Relaxed surfaces of SrCaPrSbO6 (P-1)

Miller indices refer to the conventional cell with roughly a = 5.9 Å, b = 6.0 Å, c = 8.4 Å, alpha = 90.2°, beta = 90.6°, gamma = 90.0°. A slab's termination, or an adsorbate's site, needn't be the most stable one. Unless it was free, the lattice is the bulk crystal's, which may come from another functional.

A (-112) slab with H added as an adsorbate (6 Ca, 1 H, 36 O, 6 Pr, 6 Sb and 6 Sr atoms, net moment 1 μB), relaxed in r2SCAN with the first 19 atoms held:
61
Lattice="8.3341 0 0 -0.3238 11.7442 0 0 0 24.2076" pbc="T T F"
O 0.103 2.334 6.945
O -0.14 8.187 6.975
O 3.802 4.167 7.138
O 4.273 10.123 7.188
O 5.81 6.169 7.275
Pr 8.324 0.291 7.652
Pr 8.087 6.116 7.695
Sr 2.048 8.843 7.728
Ca 6.102 8.702 7.803
Sr 6.066 3.073 7.911
O 6.021 0.626 8.005
O 1.923 11.319 8.042
Ca 1.815 3.211 8.089
Sb 4.087 5.78 8.111
Sb 3.874 11.7 8.201
O 2.1 5.941 8.295
O 3.674 1.781 8.734
O 4.158 7.653 8.754
O 8.045 4.094 9.232
O 7.396 10.007 9.352
O 4.767 4.9 9.682
O 0.304 1.275 9.75
O 7.69 7.117 9.797
O 4 10.991 9.983
O 1.574 9.01 10.216
Ca 1.62 11.533 10.537
O 6.285 2.38 10.837
Sb 8.184 2.942 10.835
Pr 4.032 2.963 10.836
Pr 3.854 8.755 10.825
Sb 8.015 8.802 10.836
Sr 6.263 11.663 10.811
O 1.765 3.448 10.884
Sr 1.455 5.929 10.991
Ca 6.061 6.056 11.266
O 6.123 8.717 11.466
O 3.746 6.712 11.917
O 7.715 4.545 11.987
O 0.002 10.49 11.984
O 3.225 1.035 12.053
O 0.311 7.699 12.374
O 0.044 1.775 12.471
O 4.421 4.094 12.847
O 3.575 10.03 12.858
O 5.632 11.697 13.449
Sb 3.943 0.109 13.582
Ca 6.166 2.705 13.594
O 1.934 5.355 13.57
Sr 2.071 2.924 13.727
O 5.902 6.414 13.651
Sb 3.876 5.931 13.751
Ca 1.716 8.932 13.811
Sr 5.618 8.811 13.898
Pr -0.318 11.701 13.861
Pr 8.033 5.529 14.099
O 1.905 11.386 14.433
O 3.459 7.708 14.547
O 4.205 1.704 14.581
O 7.943 3.453 14.759
O 7.881 9.429 14.954
H 7.985 9.486 15.909

A (-112) slab with H added as an adsorbate (6 Ca, 1 H, 36 O, 6 Pr, 6 Sb and 6 Sr atoms, net moment 1 μB), relaxed in r2SCAN with the first 19 atoms held:
61
Lattice="8.3341 0 0 -0.3238 11.7442 0 0 0 24.2076" pbc="T T F"
O 0.103 2.334 6.945
O -0.14 8.187 6.975
O 3.802 4.167 7.138
O 4.273 10.123 7.188
O 5.81 6.169 7.275
Pr 8.324 0.291 7.652
Pr 8.087 6.116 7.695
Sr 2.048 8.843 7.728
Ca 6.102 8.702 7.803
Sr 6.066 3.073 7.911
O 6.021 0.626 8.005
O 1.923 11.319 8.042
Ca 1.815 3.211 8.089
Sb 4.087 5.78 8.111
Sb 3.874 11.7 8.201
O 2.1 5.941 8.295
O 3.674 1.781 8.734
O 4.158 7.653 8.754
O 8.045 4.094 9.232
O 7.316 9.975 9.373
O 0.34 1.265 9.738
O 4.769 4.866 9.67
O 7.656 7.119 9.762
O 3.991 11.033 10.007
O 1.558 8.951 10.197
Ca 1.658 11.579 10.686
O 6.283 2.421 10.776
Sb 8.199 2.918 10.82
Sr 1.41 5.906 10.838
Pr 3.848 8.821 10.829
Sb 7.997 8.796 10.838
Pr 4.024 2.908 10.853
O 1.776 3.435 10.857
Sr 6.293 11.708 10.854
Ca 6.1 6.054 11.158
O 6.112 8.652 11.533
O 3.685 6.647 11.727
O 0.03 10.458 11.94
O 7.716 4.542 11.973
O 3.413 1.085 12.255
O 0.296 7.562 12.31
O 0.003 1.75 12.428
O 4.391 4.105 12.909
O 3.344 9.979 12.866
O 5.958 0.114 13.366
Ca 6.301 2.674 13.477
Sb 3.831 5.898 13.495
O 2.009 5.234 13.686
O 5.78 6.297 13.674
Sb 3.952 0.016 13.799
Sr 1.903 2.743 13.777
Ca 1.555 8.774 13.806
Pr 8.037 5.569 14.048
Sr 5.612 8.747 13.989
Pr 7.92 11.455 14.007
O 2.08 0.171 14.49
O 3.424 7.469 14.521
O 7.924 3.52 14.741
O 7.853 9.363 14.711
O 4.319 1.955 14.78
H 4.374 1.748 15.721

A (-112) slab with H added as an adsorbate (6 Ca, 1 H, 36 O, 6 Pr, 6 Sb and 6 Sr atoms, net moment 1 μB), relaxed in r2SCAN with the first 19 atoms held:
61
Lattice="8.3341 0 0 -0.3238 11.7442 0 0 0 24.2076" pbc="T T F"
O 0.103 2.334 6.945
O -0.14 8.187 6.975
O 3.802 4.167 7.138
O 4.273 10.123 7.188
O 5.81 6.169 7.275
Pr 8.324 0.291 7.652
Pr 8.087 6.116 7.695
Sr 2.048 8.843 7.728
Ca 6.102 8.702 7.803
Sr 6.066 3.073 7.911
O 6.021 0.626 8.005
O 1.923 11.319 8.042
Ca 1.815 3.211 8.089
Sb 4.087 5.78 8.111
Sb 3.874 11.7 8.201
O 2.1 5.941 8.295
O 3.674 1.781 8.734
O 4.158 7.653 8.754
O 8.045 4.094 9.232
O 7.39 10.007 9.329
O 4.768 4.886 9.666
O 0.307 1.288 9.776
O 7.678 7.12 9.789
O 4.007 11.003 9.986
O 1.578 8.962 10.194
Ca 1.629 11.535 10.543
Pr 4.029 2.945 10.802
Sb 8.017 8.813 10.821
Sr 6.289 11.672 10.831
O 6.286 2.41 10.859
Sb 8.193 2.953 10.868
O 1.769 3.465 10.889
Sr 1.498 5.936 10.899
Pr 3.858 8.778 10.852
Ca 6.019 6.051 11.224
O 6.138 8.721 11.476
O 3.731 6.702 11.874
O 0.039 10.503 11.907
O 3.229 1.055 12.035
O 7.704 4.582 12.043
O 0.341 7.645 12.339
O 0.004 1.872 12.562
O 4.434 4.121 12.778
O 3.532 10.048 12.856
O 5.618 11.677 13.412
Ca 6.185 2.786 13.489
O 1.928 5.295 13.524
Sb 3.958 0.139 13.569
O 5.882 6.443 13.617
Sr 2.106 2.894 13.656
Sb 3.854 5.932 13.709
Pr 8.087 5.907 13.924
Ca 1.672 9.006 13.875
Sr 5.593 8.85 13.956
Pr 7.975 11.497 13.965
O 1.932 11.483 14.447
O 4.271 1.777 14.506
O 3.384 7.674 14.53
O 7.857 9.418 14.692
O 7.805 3.679 14.966
H 7.647 3.623 15.913

A (-112) slab (6 Ca, 36 O, 6 Pr, 6 Sb and 6 Sr atoms), relaxed in r2SCAN with the first 19 atoms held:
60
Lattice="8.3341 0 0 -0.3238 11.7442 0 0 0 24.2076" pbc="T T F"
O 0.103 2.334 6.945
O -0.14 8.187 6.975
O 3.802 4.167 7.138
O 4.273 10.123 7.188
O 5.81 6.169 7.275
Pr 8.324 0.291 7.652
Pr 8.087 6.116 7.695
Sr 2.048 8.843 7.728
Ca 6.102 8.702 7.803
Sr 6.066 3.073 7.911
O 6.021 0.626 8.005
O 1.923 11.319 8.042
Ca 1.815 3.211 8.089
Sb 4.087 5.78 8.111
Sb 3.874 11.7 8.201
O 2.1 5.941 8.295
O 3.674 1.781 8.734
O 4.158 7.653 8.754
O 8.045 4.094 9.232
O 7.359 9.988 9.363
O 0.301 1.28 9.745
O 4.778 4.858 9.662
O 7.699 7.122 9.766
O 4.014 10.997 9.987
O 1.58 8.992 10.192
Ca 1.6 11.536 10.55
O 6.266 2.417 10.828
Pr 3.857 8.805 10.841
Sb 8.024 8.803 10.845
Pr 4.017 2.926 10.854
Sb 8.183 2.931 10.853
O 1.766 3.44 10.88
Sr 1.412 5.908 10.853
Sr 6.302 11.692 10.85
Ca 6.114 6.066 11.141
O 6.133 8.621 11.495
O 3.7 6.621 11.708
O 0.014 10.485 11.927
O 3.245 0.996 12.039
O 7.729 4.58 11.962
O 0.356 7.622 12.327
O -0.02 1.769 12.478
O 3.544 9.95 12.927
O 4.358 4.085 12.968
O 5.609 11.635 13.416
Sb 3.839 5.913 13.493
Sb 3.946 0.076 13.586
Ca 6.231 2.669 13.615
O 5.79 6.294 13.643
O 2.01 5.251 13.674
Sr 1.963 2.802 13.787
Ca 1.618 8.9 13.889
Pr 8.045 5.592 14.047
Sr 5.658 8.772 13.96
Pr 7.964 11.479 14.004
O 1.909 11.42 14.436
O 4.235 1.697 14.545
O 3.444 7.482 14.519
O 7.856 9.405 14.714
O 7.939 3.55 14.761

A (001) slab (4 Ca, 24 O, 4 Pr, 4 Sb and 4 Sr atoms), relaxed in r2SCAN with the first 18 atoms held:
40
Lattice="5.7852 0 0 0.0089 5.9904 0 0 0 30.8617" pbc="T T F"
O 1.202 1.942 12.119
Pr 5.73 0.006 12.454
Sb 2.842 3.001 12.454
O 4.483 4.06 12.789
O 3.809 1.318 13.018
O 2.286 3.379 14.338
Sr 5.657 2.703 14.515
Ca 2.919 5.717 14.555
O 0.623 0.216 14.746
O 4.102 1.086 16.116
O 4.695 4.359 16.12
Sb 5.703 0.009 16.622
Pr 2.815 3.004 16.622
O 0.934 1.65 17.123
O 1.528 4.922 17.128
O 5.006 5.792 18.498
Ca 2.711 0.291 18.688
Sr 5.758 3.305 18.728
O 4.254 1.156 7.93
O 4.786 4.363 7.868
Pr 2.952 3.032 8.194
Sb 5.673 5.969 8.488
O 1.129 1.476 8.804
O 1.489 4.824 8.819
Ca 2.715 0.298 10.295
Sr 0.049 3.229 10.333
O 4.982 5.761 10.278
O 3.351 2.667 10.488
O 1.867 4.68 11.888
O 3.343 2.633 18.923
O 1.918 4.761 20.325
O 1.157 1.982 20.473
Pr 5.627 0.014 20.81
Sb 2.833 2.993 20.834
O 4.532 3.979 21.134
O 3.753 1.302 21.396
Ca 2.598 5.642 22.563
O 2.319 3.391 22.703
Sr 0.035 2.651 22.811
O 0.554 0.293 22.973

A (-112) slab (8 Ca, 48 O, 8 Pr, 8 Sb and 8 Sr atoms), relaxed in r2SCAN:
80
Lattice="8.3341 0 0 -0.3238 11.7442 0 0 0 27.159" pbc="T T F"
O 0.068 2.249 8.19
O -0.185 8.194 8.241
O 3.797 4.145 8.4
O 4.251 10.116 8.388
O 5.777 6.155 8.54
Pr 0.004 0.223 8.977
Pr 8.048 6.126 9.009
Ca 6.042 8.692 9.002
Sr 2.023 8.812 8.959
Sr 6.083 3.018 9.067
O 6.013 0.578 9.326
Ca 1.777 3.197 9.302
O 1.908 11.266 9.301
Sb 4.048 5.772 9.354
Sb 3.844 11.666 9.431
O 2.066 5.95 9.504
O 3.648 1.756 9.899
O 4.113 7.648 9.995
O 8.005 4.05 10.392
O 7.29 9.939 10.571
O 4.609 4.934 10.992
O 0.335 1.269 11.068
O 7.69 7.067 11.094
O 3.95 10.998 11.237
O 1.552 8.919 11.419
Pr 3.994 2.845 12.033
O 1.777 3.504 12.016
Ca 1.702 11.537 11.958
Sr 6.228 11.701 11.998
O 6.287 2.455 12.087
Sb 8.197 2.995 12.066
Sr 1.538 5.966 12.128
Pr 3.829 8.77 12.101
Sb 7.992 8.803 12.065
Ca 5.955 6.03 12.478
O 6.116 8.601 12.732
O -0.017 10.497 13.103
O 7.734 4.638 13.151
O 3.66 6.801 13.366
O 3.369 1.088 13.534
O 0.364 7.7 13.625
O 0.072 1.987 13.793
O 4.332 4.149 14.008
O 3.426 10.035 14.056
O 5.951 0.187 14.427
Ca 6.111 2.758 14.681
Sr 2.194 2.821 15.031
Pr 8.237 0.018 15.058
O 1.955 5.283 15.143
Sb 3.869 5.793 15.093
Pr 8.072 5.943 15.126
O 5.779 6.333 15.072
Sb 3.751 11.729 15.094
Sr 5.514 8.831 15.161
Ca 1.707 8.995 15.201
O 1.857 11.613 15.74
O 7.792 9.534 15.922
O 4.376 1.721 16.065
O 3.397 7.519 16.091
O 7.457 3.853 16.167
O 4.452 10.593 16.588
O 4.061 4.738 16.767
O 7.954 1.14 17.164
O 0.084 7.031 17.26
O 1.666 2.838 17.655
Sb 7.899 8.866 17.728
Sb 8.018 3.016 17.805
O 6.054 8.209 17.833
Ca 1.955 5.591 17.857
O 1.501 9.266 17.858
Sr 5.983 5.769 18.092
Ca 6.024 0.095 18.157
Pr 4.018 2.661 18.15
Pr 3.728 8.565 18.182
Sr 1.386 11.72 18.2
O 6.29 2.632 18.619
O -0.065 4.643 18.759
O 7.492 10.416 18.771
O 3.917 0.594 18.918
O 3.664 6.539 18.969

A (001) slab (4 Ca, 24 O, 4 Pr, 4 Sb and 4 Sr atoms), relaxed in r2SCAN with the first 19 atoms held:
40
Lattice="5.7852 0 0 0.0089 5.9904 0 0 0 30.9111" pbc="T T F"
O 4.102 1.086 12.006
O 4.695 4.359 12.01
Sb 5.703 0.009 12.512
Pr 2.815 3.004 12.512
O 0.934 1.65 13.013
O 1.528 4.922 13.018
O 5.006 5.792 14.388
Ca 2.711 0.291 14.578
Sr 5.758 3.305 14.618
O 3.343 2.629 14.795
O 1.821 4.69 16.116
O 1.147 1.948 16.345
Pr 5.675 0.012 16.68
Sb 2.787 3.007 16.68
O 4.428 4.066 17.015
O 3.754 1.324 17.244
O 2.231 3.385 18.564
Sr 5.602 2.709 18.741
Ca 2.864 5.723 18.781
O 1.874 4.629 7.789
O 1.247 1.937 8.136
Pr 0.087 5.954 8.254
Sb 2.752 3.073 8.534
O 3.921 1.505 8.834
O 4.331 4.252 8.827
O 2.188 3.446 10.34
Sr 5.623 2.711 10.364
Ca 2.991 5.759 10.367
O 0.586 0.199 10.557
O 0.545 0.206 18.989
O 3.986 1.003 20.423
O 4.729 4.298 20.421
Sb 5.684 0.009 20.89
Pr 2.739 3.057 20.878
O 0.828 1.717 21.32
O 1.565 5.002 21.38
Ca 2.952 0.43 22.611
O 5.067 5.731 22.756
Sr 5.555 3.323 22.889
O 3.324 2.586 23.04

A (100) slab (4 Ca, 24 O, 4 Pr, 4 Sb and 4 Sr atoms), relaxed in r2SCAN with the first 16 atoms held:
40
Lattice="5.9904 0 0 0.0059 8.3359 0 0 0 26.7754" pbc="T T F"
O 5.794 6.01 11.266
Sr 2.706 2.024 11.895
Sb 0.012 4.13 11.959
Sr 3.308 6.236 12.023
Pr 0.015 8.298 11.959
O 0.22 2.249 12.652
O 1.654 4.625 12.976
O 1.953 7.954 13.21
O 4.927 4.625 13.565
O 4.696 7.721 13.879
O 3.385 1.831 14.307
Ca 0.298 6.178 14.765
Ca 5.725 2.044 14.938
Pr 3.011 4.111 14.852
Sb 3.014 8.279 14.852
O 2.637 6.391 15.396
O 5.446 4.248 8.227
O 4.879 8.201 8.337
O 2.745 1.829 8.456
Ca 0.359 2.157 8.858
Pr 3.371 4.098 8.913
Ca 0.239 6.315 8.989
O 2.666 6.426 8.993
Sb 3.141 0.016 9.131
O 1.308 0.211 9.957
O 1.227 3.581 10.453
O 3.895 0.155 10.901
O 4.298 3.694 10.983
O 1.294 0.496 15.802
O 0.844 3.858 15.806
O 4.168 0.301 16.439
O 4.285 3.956 16.84
Sb 0.136 4.085 17.585
O 5.801 6.033 17.602
Pr 0.276 0.03 17.827
Sr 3.193 6.22 17.833
Sr 3.168 2.033 18.088
O 5.744 2.301 18.305
O 1.83 4.204 18.452
O 2.266 8.232 18.745

A (1-10) slab (6 Ca, 36 O, 6 Pr, 6 Sb and 6 Sr atoms), relaxed in r2SCAN with the first 20 atoms held:
60
Lattice="8.3341 0 0 -0.0339 8.3359 0 0 0 26.865" pbc="T T F"
Ca 6.15 6.203 11.938
O 7.651 0.532 11.983
O 4.344 4.642 12.018
Sr 2.101 6.243 12.033
Sr 1.598 2.028 12.357
O 7.688 3.628 12.372
O 4.381 7.738 12.406
Ca 5.883 2.067 12.452
O 3.762 1.844 13.621
O 1.942 7.96 13.829
O 1.579 4.628 13.866
O 7.388 6.002 13.921
Pr 3.86 4.124 14.274
Sb 8.027 4.124 14.274
Sb 3.843 8.292 14.274
Pr 8.01 8.292 14.274
O 0.332 2.247 14.627
O 5.779 0.289 14.719
O 6.141 3.621 14.682
O 3.958 6.405 14.927
O 0.17 4.745 7.898
O 3.731 0.667 7.954
Sr 6.695 6.287 7.955
Ca 1.854 6.123 8.074
Sr 5.648 2.117 8.194
O 3.683 3.714 8.209
O 0.322 7.751 8.235
Ca 2.013 2.026 8.451
O 8 1.864 9.341
O 6.247 7.992 9.618
O 5.881 4.744 9.685
O 3.319 6.042 9.802
Sb 8.178 0.011 10.073
Pr 8.137 4.075 10.083
Sb 4.005 4.176 10.1
Pr 3.997 8.291 10.099
O 1.745 0.41 10.499
O 4.698 2.304 10.457
O 2.116 3.621 10.498
O 8.291 6.435 10.705
Ca 1.894 6.142 16.105
O 3.366 0.453 16.213
O -0.001 4.614 16.257
Sr 6.046 6.225 16.29
O 3.19 3.652 16.412
O 0.124 7.686 16.464
Sr 5.7 2.021 16.584
Ca 1.575 2.005 16.682
O 7.826 1.877 17.89
O 5.619 4.347 17.945
O 6.021 8.168 17.942
O 3.439 6.014 17.968
Sb 3.681 4.084 18.225
Sb 7.967 8.253 18.248
Pr 7.98 4.263 18.537
Pr 3.682 8.292 18.497
O 1.487 0.336 18.719
O 4.118 2.242 18.665
O 1.869 3.881 18.846
O 7.91 6.504 19.032

A (110) slab (6 Ca, 36 O, 6 Pr, 6 Sb and 6 Sr atoms), relaxed in r2SCAN with the first 20 atoms held:
60
Lattice="8.3217 0 0 0.0424 8.3358 0 0 0 26.869" pbc="T T F"
O 4.958 5.993 11.944
O 6.875 0.513 12.118
O 6.504 3.611 12.181
O 1.094 1.832 12.458
Pr 0.457 4.115 12.588
Sb 4.618 4.115 12.588
Sb 0.478 8.283 12.588
Pr 4.639 8.283 12.588
O 8.141 6.398 12.718
O 2.731 4.619 12.995
O 2.36 7.717 13.058
O 4.277 2.236 13.232
Sr 6.589 2.001 14.416
O 0.059 0.274 14.506
Ca 2.338 2.04 14.537
O 5.093 4.609 14.461
Ca 2.882 6.172 14.803
O 5.161 7.938 14.835
O 0.126 3.603 14.88
Sr 6.952 6.211 14.925
O 0.275 5.907 7.801
O 2.626 0.244 8.082
O 4.966 1.813 8.242
O 2.167 3.78 8.201
Pr 0.402 8.155 8.312
Pr 4.449 4.097 8.356
Sb 0.311 4.168 8.608
O 4.275 6.386 8.647
Sb 4.522 8.308 8.624
O 0.063 2.21 8.893
O 6.711 4.292 9.049
O 6.439 8.031 9.063
Sr 2.272 2.004 10.204
Ca 6.446 2.056 10.254
O 3.995 0.311 10.445
O 0.758 4.714 10.395
O 4.112 3.687 10.644
Ca 6.849 6.189 10.599
O 0.83 7.963 10.586
Sr 2.696 6.219 10.725
O 0.948 6.001 16.17
O 2.83 0.504 16.298
O 2.48 3.533 16.389
O 5.356 1.806 16.541
Sb 4.741 8.256 16.748
Pr 0.561 0.049 16.782
Sb 0.605 4.089 16.772
Pr 4.776 4.121 16.795
O 4.078 6.379 16.878
O 7.045 4.67 17.092
O 6.637 7.745 17.267
O 0.168 2.259 17.498
Ca 6.245 1.824 18.593
Sr 2.62 2.114 18.611
O 1.093 4.631 18.637
O 4.343 0.259 18.676
Ca 7.633 6.154 18.704
Sr 2.801 6.367 18.943
O 4.645 3.401 18.968
O 0.898 7.704 18.979

A (112) slab (8 Ca, 48 O, 8 Pr, 8 Sb and 8 Sr atoms), relaxed in r2SCAN with the first 32 atoms held:
80
Lattice="8.3217 0 0 -0.2479 11.8088 0 0 0 27.0787" pbc="T T F"
O 1.951 8.793 11.425
Sr 2.035 6.076 11.874
O 2.07 2.226 12.004
Ca 6.106 6.018 11.988
Sb 0.188 2.959 12.07
Pr 4.348 2.959 12.07
O 6.627 3.692 12.135
Sb 0.064 8.864 12.07
Pr 4.224 8.864 12.07
Ca 2.343 11.709 12.151
Sr 6.414 11.652 12.265
O 6.498 8.934 12.714
O 0.404 10.649 12.938
O 0.846 4.387 13.307
O 3.894 6.885 13.333
O 4.87 1.13 13.419
O 8.133 1.839 13.659
O 0.539 7.893 13.745
O 3.587 10.391 13.772
O 4.029 4.128 14.14
O 6.257 5.844 14.365
Sr 6.341 3.126 14.814
Ca 2.09 3.068 14.928
O 6.128 11.085 14.943
Pr 0.333 0.01 15.009
Sb 4.494 0.01 15.009
Pr 0.209 5.914 15.009
Sb 4.37 5.914 15.009
O 2.611 0.742 15.075
Ca 6.649 8.76 15.091
Sr 2.398 8.702 15.204
O 2.483 5.984 15.653
O 3.65 4.591 8.012
O -0.021 8.138 8.143
O 0.137 2.303 8.194
O 3.764 10.031 8.45
O 5.941 11.641 8.63
Sr 6.21 9.097 8.8
Pr 0.108 0.269 9.02
Pr 0.067 6.124 8.997
Sr 2.293 2.918 9.121
O 6.162 5.339 9.118
Ca 1.865 8.933 9.113
Ca 6.701 3.045 9.348
Sb 4.235 5.855 9.268
Sb 4.119 11.73 9.29
O 2.416 6.672 9.358
O 2.429 0.245 9.468
O 4.624 1.836 9.795
O 4.915 7.49 10.166
O 0.568 4.15 10.508
O 7.878 9.973 10.462
O 7.801 1.512 10.876
O 4.032 4.943 10.957
O 4.349 11.024 11.065
O 8.057 7.085 11.159
O 4.698 7.693 15.92
O 0.084 3.753 16.013
O 0.401 9.835 16.122
O 5.202 1.457 16.202
O 4.877 4.805 16.617
O 3.866 10.628 16.571
O 7.84 7.288 16.912
O 0.058 1.133 17.284
O 2.252 2.724 17.611
O 2.017 8.106 17.721
Ca 6.054 11.733 17.731
Sb 0.314 3.048 17.789
Sb 0.198 8.923 17.811
Sr 2.388 0.051 17.958
Ca 2.568 5.844 17.966
O 6.593 9.439 17.961
Pr 4.573 2.7 18.059
Pr 4.367 8.654 18.082
Sr 6.545 5.681 18.279
O 6.814 3.137 18.449
O 0.669 4.747 18.629
O 4.544 0.666 18.885
O 4.454 6.639 18.936
O 0.783 10.187 19.066
